Relaxed crystal structures

Be4Te3Se (Pmn21), relaxed in HSE06:
{"group": "Pmn2_1", "cell": {"a": 7.769, "b": 6.719, "c": 6.413}, "sites": [["Se", "2a", 0, 0.8308, 0], ["Te", "2a", 0, 0.1607, 0.5008], ["Te", "4b", 0.2491, 0.3309, 0.0005], ["Be", "2a", 0, 0.8288, 0.3523], ["Be", "2a", 0, 0.1451, 0.8815], ["Be", "4b", 0.2632, 0.3255, 0.3808]]}

Be3Te2Se (Cmc21), relaxed in HSE06:
{"group": "Cmc2_1", "cell": {"a": 11.57, "b": 6.669, "c": 6.363}, "sites": [["Se", "4a", 0, 0.1601, 0.5], ["Te", "8b", 0.1641, 0.3312, 1.0017], ["Be", "4a", 0, 0.1481, 0.8578], ["Be", "8b", 0.1567, 0.3223, 0.3836]]}

Be7Te5Se2 (P21), relaxed in HSE06:
{"group": "P2_1", "cell": {"a": 13.951, "b": 6.387, "c": 6.705, "beta": 103.87}, "sites": [["Te", "2a", 0.0016, 0, 0.1699], ["Se", "2a", 0.1423, -0.0001, 0.7401], ["Te", "2a", 0.289, -0.0005, 0.3136], ["Te", "2a", 0.428, 0, 0.8754], ["Se", "2a", 0.5688, -0.0018, 0.4543], ["Te", "2a", 0.713, 0.0004, 0.0255], ["Te", "2a", 0.8561, 0.0001, 0.5892], ["Be", "2a", 0.993, 0.3808, 0.1713], ["Be", "2a", 0.1428, 0.3524, 0.7428], ["Be", "2a", 0.2949, 0.3811, 0.3225], ["Be", "2a", 0.4305, 0.3818, 0.861], ["Be", "2a", 0.5628, 0.356, 0.4573], ["Be", "2a", 0.7226, 0.3814, 0.0372], ["Be", "2a", 0.855, 0.3814, 0.573]]}

Be7Te5Se2 (C2), relaxed in HSE06:
{"group": "C2", "cell": {"a": 12.281, "b": 5.494, "c": 8.685, "beta": 98.16}, "sites": [["Te", "2a", 0, 0, 0], ["Te", "4c", 0.2138, 0.5011, 0.1429], ["Se", "4c", 0.9301, 0.5006, 0.2888], ["Te", "4c", 0.1414, 0.0012, 0.4318], ["Be", "4c", 0.0644, 0.2618, 0.2199], ["Be", "4c", 0.2929, 0.7682, 0.3521], ["Be", "2b", 0, 0.7245, 0.5], ["Be", "4c", 0.8602, 0.7365, 0.0844]]}

Be7Te5Se2 (P21), relaxed in HSE06:
{"group": "P2_1", "cell": {"a": 13.979, "b": 12.725, "c": 6.714, "beta": 103.93}, "sites": [["Te", "2a", -0.0002, 0, -0.0002], ["Te", "2a", 0.1442, 0.0004, 0.5721], ["Se", "2a", 0.2868, -0.0033, 0.1444], ["Te", "2a", 0.4307, 0.0002, 0.7117], ["Te", "2a", 0.5698, 0, 0.2888], ["Se", "2a", 0.7133, 0.0023, 0.8565], ["Te", "2a", 0.8557, 0.0001, 0.4279], ["Se", "2a", 0.0004, 0.2497, 0.3343], ["Te", "2a", 0.1431, 0.2492, 0.9083], ["Te", "2a", 0.2859, 0.2493, 0.4701], ["Te", "2a", 0.4291, 0.2493, 0.0495], ["Se", "2a", 0.5737, 0.2492, 0.6238], ["Te", "2a", 0.7146, 0.2496, 0.1881], ["Te", "2a", 0.8544, 0.249, 0.7632], ["Be", "2a", -0.0011, 0.1906, 0.0171], ["Be", "2a", 0.1355, 0.1906, 0.561], ["Be", "2a", 0.2867, 0.1735, 0.1401], ["Be", "2a", 0.4367, 0.1907, 0.7088], ["Be", "2a", 0.5722, 0.1909, 0.307], ["Be", "2a", 0.7062, 0.1797, 0.8459], ["Be", "2a", 0.8656, 0.1905, 0.425], ["Be", "2a", 0, 0.4282, 0.3369], ["Be", "2a", 0.1518, 0.4406, 0.9183], ["Be", "2a", 0.2872, 0.4408, 0.4556], ["Be", "2a", 0.4195, 0.4407, 0.0515], ["Be", "2a", 0.5794, 0.4295, 0.6321], ["Be", "2a", 0.7122, 0.4413, 0.1711], ["Be", "2a", 0.8489, 0.4393, 0.7662]]}
